Relaxed point defects in Co8Ni3 (C2/m)

Each is one defect in a periodic cell, named by the atoms that it adds and removes. Nearby atoms may have rearranged, and its site needn't be the most stable one. Unless it was free, the lattice is the bulk crystal's, which may come from another functional.

One interstitial Be atom (BeCo48Ni18, net moment 99.4 μB), relaxed in r2SCAN with the lattice free:
67
Lattice="7.7918 3.5643 -0.0481 -3.8843 8.8851 0.0144 -10.2233 3.5367 8.6577" pbc="T T T"
Ni -0.002 3.572 0.004
Ni 3.909 5.333 -0.018
Ni 0.014 7.104 0.004
Ni 3.893 8.884 -0.016
Ni 0.022 10.67 0.022
Co 5.469 3.576 0.746
Co 1.568 1.788 0.792
Co -2.334 3.552 0.8
Co 1.576 5.315 0.768
Co -2.328 7.102 0.793
Co 1.561 8.882 0.78
Co 3.128 7.095 1.539
Co -0.807 8.881 1.512
Co -0.786 1.781 1.56
Co 3.119 3.555 1.56
Co -0.78 5.34 1.574
Co -4.67 7.108 1.574
Co 0.78 3.554 2.331
Co -3.088 5.335 2.336
Co 0.796 7.077 2.319
Co -3.112 8.886 2.279
Co 0.815 10.697 2.325
Co -3.111 1.77 2.361
Ni -1.588 3.565 3.134
Ni -5.38 5.296 3.131
Ni 2.332 5.319 3.124
Ni -1.567 7.153 3.166
Ni -5.435 8.89 3.171
Ni -1.56 10.631 3.156
Co 0.177 8.892 3.652
Co -3.922 3.529 3.939
Co -0.023 5.318 3.889
Co -3.951 7.06 3.928
Co -3.952 10.723 3.921
Co -7.786 8.884 3.956
Co -2.741 8.899 4.571
Co -2.413 5.306 4.675
Co -6.281 7.077 4.712
Co 1.512 7.109 4.663
Co -6.293 10.666 4.718
Co -2.396 12.452 4.685
Be -0.916 8.851 5.266
Ni -4.721 5.306 5.488
Ni -0.833 6.903 5.504
Ni -8.623 7.251 5.544
Ni -4.823 8.884 5.54
Ni -8.624 10.644 5.516
Ni -4.738 12.452 5.486
Co -3.201 7.112 6.258
Co -7.091 8.9 6.329
Co -10.944 10.612 6.331
Co -3.202 10.659 6.269
Co -7.079 12.422 6.294
Co -6.972 5.315 6.353
Co -5.528 7.099 7.071
Co -9.431 8.879 7.112
Co -5.526 10.67 7.073
Co -9.414 12.41 7.092
Co -5.544 14.179 7.081
Co -9.472 5.322 7.189
Co -3.988 8.886 7.842
Co -3.978 12.432 7.832
Co -7.867 7.096 7.88
Co -7.867 10.645 7.869
Co -11.763 12.415 7.879
Co -7.875 14.205 7.853
Ni -2.437 7.09 8.589
